Relaxed structures from a DFT study of HfCp2Cl2 adsorbed on bare monoclinic WO3(001)

They can include metastable forms and reference structures, such as a clean host or a free molecule. Learned potentials proposed many of the starting structures, and made any amorphous part.

A slab (C10Cl2H10HfO96W32), relaxed in r2SCAN+rVV10 with the first 64 atoms held:
151
Lattice="10.4162 0 0 -0.0416 10.4161 0 0 0 37" pbc="T T F"
O 4.424 1.112 5
O 9.318 1.441 5.007
O 9.612 6.32 5
O 4.089 6.649 5.007
W 4.149 1.048 6.661
W 9.277 1.123 6.662
O 8.126 4.812 6.746
O 2.88 4.854 6.699
W 4.048 6.331 6.662
W 9.336 6.256 6.661
O 2.897 10.02 6.746
O 8.067 10.062 6.699
O 2.665 2.281 6.782
O 5.561 5.127 6.781
O 7.852 7.489 6.782
O 0.332 10.335 6.781
O 7.856 2.3 7.171
O 0.109 2.528 7.24
O 5.28 2.561 7.194
O 0.368 5.108 7.168
O 2.628 7.508 7.171
O 5.297 7.737 7.24
O 0.051 7.769 7.194
O 5.555 10.316 7.168
W 1.564 3.659 7.407
W 6.673 3.763 7.408
W 6.751 8.867 7.407
W 1.444 8.971 7.408
O 9.296 0.739 8.964
O 3.805 1.02 8.976
O 4.067 5.947 8.964
O 8.992 6.228 8.976
O 1.916 3.687 9.095
O 6.723 4.072 9.104
O 7.103 8.895 9.095
O 1.494 9.28 9.104
W 4.215 0.994 10.665
W 9.344 1.102 10.664
O 0.459 2.131 10.727
O 5.624 2.179 10.667
O 8.207 2.538 10.728
O 0.05 4.708 10.725
W 9.402 6.202 10.665
W 4.115 6.31 10.664
O 5.646 7.339 10.727
O 0.395 7.387 10.667
O 2.978 7.746 10.728
O 5.237 9.916 10.725
O 3.039 2.491 11.233
O 5.211 4.751 11.222
O 2.626 5.152 11.223
O 8.226 7.699 11.233
O -0.018 9.959 11.222
O 7.813 10.36 11.223
W 1.601 3.622 11.293
W 6.707 3.693 11.293
O 7.883 5.107 11.284
W 6.788 8.83 11.293
W 1.478 8.902 11.293
O 2.654 10.315 11.284
O 4.554 1.029 12.857
O 9.432 1.367 12.868
O 9.741 6.237 12.857
O 4.203 6.575 12.868
O 6.73 3.257 12.976
O 1.2 3.608 12.993
O 1.503 8.463 12.975
O 6.378 8.813 12.982
W 4.137 1 14.546
W 9.307 6.218 14.543
O 8.256 9.915 14.535
W 9.454 0.919 14.551
O 2.705 2.138 14.578
O 3.062 4.726 14.582
O 8.32 4.672 14.603
O 5.739 5.095 14.649
W 4.237 6.146 14.576
O 7.882 7.345 14.573
O 3.089 9.886 14.609
O 0.511 10.302 14.62
O 7.947 2.068 15.078
O 0.113 2.462 15.144
O 5.279 2.509 15.124
W 1.517 3.637 15.126
O 0.474 5.13 15.13
O 2.723 7.301 15.096
O 0.049 7.707 15.11
O 5.674 10.362 15.113
W 6.818 3.51 15.168
O 5.311 7.683 15.167
W 1.58 8.725 15.166
W 6.716 8.86 15.17
O 9.432 0.577 16.736
O 3.828 0.939 16.724
O 8.959 6.199 16.711
O 1.925 3.536 16.841
O 4.237 5.876 16.782
O 7.155 8.85 16.849
O 6.942 3.847 16.867
O 1.636 9.098 16.863
W 9.555 0.835 18.446
W 4.169 0.982 18.416
W 9.325 6.22 18.397
O 0.08 4.65 18.537
W 4.391 6.112 18.533
O 0.557 2.002 18.556
O 5.701 2.011 18.596
O 0.455 7.204 18.59
O 5.79 7.279 18.567
O 3.122 7.609 18.577
O 8.384 2.356 18.678
O 5.289 9.894 18.696
O 2.722 5.027 18.842
W 1.594 3.646 18.906
O 5.408 4.598 18.873
O 3.137 2.398 18.998
O 8.328 7.617 19.035
O 0.121 9.814 18.961
W 6.934 3.458 19.131
O 8.052 5.011 19.144
W 1.714 8.664 19.114
O 2.784 10.235 19.132
O 7.97 10.282 19.079
W 6.786 8.853 19.172
O 1.345 3.567 20.682
O 6.837 3.2 20.805
O 1.645 8.368 20.782
O 6.55 8.738 20.838
Cl 4.213 6.257 20.972
H 9.012 4.809 21.295
H 2.462 0.344 21.486
Cl 9.73 1.169 21.458
H 3.803 2.691 21.54
C 2.518 1.037 22.312
C 3.224 2.259 22.343
C 9.459 4.632 22.261
H 0.83 5.978 22.286
Hf 0.781 2.837 22.466
C 0.21 5.246 22.786
H 8.107 3.086 23.084
C 8.973 3.715 23.216
C 1.86 0.882 23.559
C 2.982 2.879 23.59
H 1.231 0.048 23.833
H 3.386 3.83 23.903
C 0.447 4.697 24.064
C 9.847 3.737 24.328
C 2.151 2.013 24.353
H 1.258 4.962 24.725
H 9.743 3.152 25.229
H 1.805 2.191 25.359

A slab (C10Cl2H10HfO96W32), relaxed in r2SCAN+rVV10 with the first 64 atoms held:
151
Lattice="10.4162 0 0 -0.0416 10.4161 0 0 0 37" pbc="T T F"
O 4.424 1.112 5
O 9.318 1.441 5.007
O 9.612 6.32 5
O 4.089 6.649 5.007
W 4.149 1.048 6.661
W 9.277 1.123 6.662
O 8.126 4.812 6.746
O 2.88 4.854 6.699
W 4.048 6.331 6.662
W 9.336 6.256 6.661
O 2.897 10.02 6.746
O 8.067 10.062 6.699
O 2.665 2.281 6.782
O 5.561 5.127 6.781
O 7.852 7.489 6.782
O 0.332 10.335 6.781
O 7.856 2.3 7.171
O 0.109 2.528 7.24
O 5.28 2.561 7.194
O 0.368 5.108 7.168
O 2.628 7.508 7.171
O 5.297 7.737 7.24
O 0.051 7.769 7.194
O 5.555 10.316 7.168
W 1.564 3.659 7.407
W 6.673 3.763 7.408
W 6.751 8.867 7.407
W 1.444 8.971 7.408
O 9.296 0.739 8.964
O 3.805 1.02 8.976
O 4.067 5.947 8.964
O 8.992 6.228 8.976
O 1.916 3.687 9.095
O 6.723 4.072 9.104
O 7.103 8.895 9.095
O 1.494 9.28 9.104
W 4.215 0.994 10.665
W 9.344 1.102 10.664
O 0.459 2.131 10.727
O 5.624 2.179 10.667
O 8.207 2.538 10.728
O 0.05 4.708 10.725
W 9.402 6.202 10.665
W 4.115 6.31 10.664
O 5.646 7.339 10.727
O 0.395 7.387 10.667
O 2.978 7.746 10.728
O 5.237 9.916 10.725
O 3.039 2.491 11.233
O 5.211 4.751 11.222
O 2.626 5.152 11.223
O 8.226 7.699 11.233
O -0.018 9.959 11.222
O 7.813 10.36 11.223
W 1.601 3.622 11.293
W 6.707 3.693 11.293
O 7.883 5.107 11.284
W 6.788 8.83 11.293
W 1.478 8.902 11.293
O 2.654 10.315 11.284
O 4.554 1.029 12.857
O 9.432 1.367 12.868
O 9.741 6.237 12.857
O 4.203 6.575 12.868
O 6.741 3.258 12.977
O 1.199 3.612 12.993
O 1.508 8.47 12.977
O 6.383 8.82 12.984
W 4.137 1.009 14.547
W 4.244 6.137 14.55
W 9.314 6.235 14.546
W 9.461 0.926 14.574
O 2.701 2.131 14.573
O 3.076 4.71 14.556
O 8.327 4.689 14.632
O 5.752 5.1 14.602
O 7.881 7.354 14.571
O 3.095 9.881 14.618
O 8.251 9.929 14.592
O 0.511 10.306 14.66
O 7.952 2.098 15.101
O 0.122 2.48 15.143
O 5.279 2.515 15.109
W 1.522 3.651 15.12
O 0.487 5.147 15.127
O 2.717 7.27 15.084
O 0.054 7.722 15.103
O 5.286 7.682 15.132
O 5.669 10.361 15.127
W 6.817 3.524 15.171
W 1.603 8.717 15.175
W 6.701 8.852 15.174
O 3.827 0.959 16.724
O 4.286 5.82 16.73
O 8.993 6.245 16.724
O 9.433 0.66 16.779
O 1.966 3.573 16.829
O 6.862 3.912 16.867
O 7.062 8.749 16.866
O 1.703 9.026 16.88
W 4.174 1.013 18.415
W 9.325 6.244 18.419
W 9.454 0.76 18.547
O 0.583 2.006 18.511
O 0.069 4.651 18.513
W 4.253 5.986 18.452
O 5.7 2.038 18.573
O 8.359 2.409 18.577
O 0.463 7.19 18.689
O 3.14 7.553 18.744
O 5.25 9.895 18.73
O 2.722 5.03 18.847
O 5.667 7.217 18.781
W 1.492 3.535 18.872
O 0.131 9.764 18.864
O 7.878 10.224 18.918
O 3.149 2.411 19.01
O 5.353 4.635 19.009
O 8.295 7.626 19.043
W 6.965 3.469 19.118
O 2.774 10.247 19.129
O 8.047 5.038 19.152
W 1.72 8.693 19.167
W 6.676 8.76 19.194
O 1.358 3.594 20.649
O 6.903 3.155 20.782
O 1.604 8.48 20.844
O 6.553 8.785 20.877
Cl 9.622 1.187 20.966
H 0.145 6.443 21.225
H 2.414 1.23 21.442
Cl 3.668 5.737 21.73
H 4.666 2.705 21.76
H 9.288 4.122 21.867
C 0.18 5.915 22.167
C 2.707 1.786 22.321
C 3.876 2.559 22.482
Hf 1.965 4.182 22.489
C 9.93 4.711 22.508
C 0.948 6.33 23.275
H 1.577 7.205 23.3
C 1.919 1.923 23.487
H 0.959 1.456 23.647
C 3.83 3.155 23.769
C 10.307 4.369 23.823
H 4.578 3.817 24.18
C 0.788 5.368 24.299
C 2.627 2.756 24.394
H 9.968 3.502 24.369
H 1.237 5.405 25.28
H 2.303 3.034 25.385
